Relaxed structures from a DFT study of the Σ65 (740)[001] symmetric tilt grain boundary in fcc Cu

They can include metastable forms and reference structures, such as a clean host or a free molecule. Learned potentials proposed many of the starting structures, and made any amorphous part.

The cleaved cell (Cu110), relaxed in r2SCAN:
110
Lattice="3.5757 0 0 1.7878 14.4139 0 0 0 37.9646" pbc="T T F"
Cu 4.471 12.12 6.482
Cu 2.683 5.69 6.909
Cu 4.471 9.673 7.057
Cu 2.683 13.645 7.283
Cu 2.683 3.256 7.509
Cu 4.471 7.227 7.655
Cu 2.683 11.194 7.846
Cu 2.683 0.799 8.066
Cu 0.895 4.778 8.294
Cu 2.683 8.755 8.476
Cu 4.471 12.795 8.792
Cu 0.895 2.331 8.919
Cu 2.683 6.355 9.225
Cu 4.471 10.332 9.425
Cu 2.683 14.347 9.652
Cu 2.683 3.904 9.887
Cu 4.471 7.895 10.091
Cu 2.683 11.884 10.321
Cu 2.683 1.466 10.513
Cu 0.895 5.449 10.768
Cu 2.683 9.43 10.954
Cu 4.471 13.436 11.214
Cu 0.895 3.009 11.415
Cu 2.683 7 11.654
Cu 4.471 10.99 11.855
Cu 0.895 0.571 12.077
Cu 2.683 4.57 12.34
Cu 4.471 8.548 12.536
Cu 2.683 12.554 12.78
Cu 2.683 2.131 12.963
Cu 0.895 6.119 13.227
Cu 2.683 10.096 13.383
Cu 4.471 14.105 13.668
Cu 0.895 3.698 13.885
Cu 2.683 7.668 14.107
Cu 4.471 11.663 14.294
Cu 0.895 1.228 14.483
Cu 2.683 5.238 14.819
Cu 4.471 9.2 14.986
Cu 2.683 13.249 15.251
Cu 2.683 2.811 15.387
Cu 0.895 6.756 15.657
Cu 2.683 10.733 15.766
Cu 2.683 0.357 16.163
Cu 0.895 4.367 16.411
Cu 2.683 8.336 16.57
Cu 4.471 12.375 16.696
Cu 0.895 1.885 16.795
Cu 2.683 5.846 17.383
Cu 4.471 9.855 17.53
Cu 2.683 3.395 17.852
Cu 2.683 14.029 17.931
Cu 4.471 7.398 17.98
Cu 2.683 11.452 18
Cu 0.895 2.253 19.055
Cu 0.895 4.869 19.111
Cu 2.683 8.8 19.155
Cu 4.471 12.622 19.19
Cu 2.683 0.69 19.611
Cu 0.895 7.207 20.261
Cu 2.683 11.136 20.251
Cu 2.683 3.241 20.359
Cu 2.683 13.627 20.601
Cu 4.471 9.607 20.842
Cu 2.683 5.655 20.887
Cu 0.895 1.619 21.33
Cu 4.471 12.067 21.641
Cu 2.683 8.096 21.725
Cu 0.895 4.137 21.813
Cu 2.683 0.093 22.176
Cu 2.683 10.482 22.541
Cu 0.895 6.525 22.593
Cu 2.683 2.562 22.794
Cu 2.683 12.965 23.119
Cu 4.471 8.948 23.332
Cu 2.683 4.997 23.409
Cu 0.895 0.989 23.736
Cu 4.471 11.396 24.051
Cu 2.683 7.412 24.176
Cu 0.895 3.451 24.307
Cu 4.471 13.849 24.65
Cu 2.683 9.833 24.924
Cu 0.895 5.87 25.026
Cu 2.683 1.885 25.241
Cu 2.683 12.283 25.573
Cu 4.471 8.283 25.776
Cu 2.683 4.328 25.871
Cu 0.895 0.315 26.19
Cu 4.471 10.722 26.484
Cu 2.683 6.743 26.635
Cu 0.895 2.776 26.771
Cu 4.471 13.182 27.108
Cu 2.683 9.183 27.345
Cu 0.895 5.216 27.474
Cu 2.683 1.211 27.686
Cu 2.683 11.631 28.007
Cu 4.471 7.644 28.205
Cu 2.683 3.69 28.31
Cu 2.683 14.054 28.69
Cu 4.471 10.051 28.957
Cu 2.683 6.066 29.121
Cu 0.895 2.123 29.184
Cu 4.471 12.523 29.548
Cu 2.683 8.511 29.776
Cu 0.895 4.536 29.917
Cu 2.683 0.56 30.128
Cu 2.683 10.972 30.324
Cu 0.895 6.964 30.52
Cu 2.683 3.005 30.685
Cu 0.895 1.542 31.482
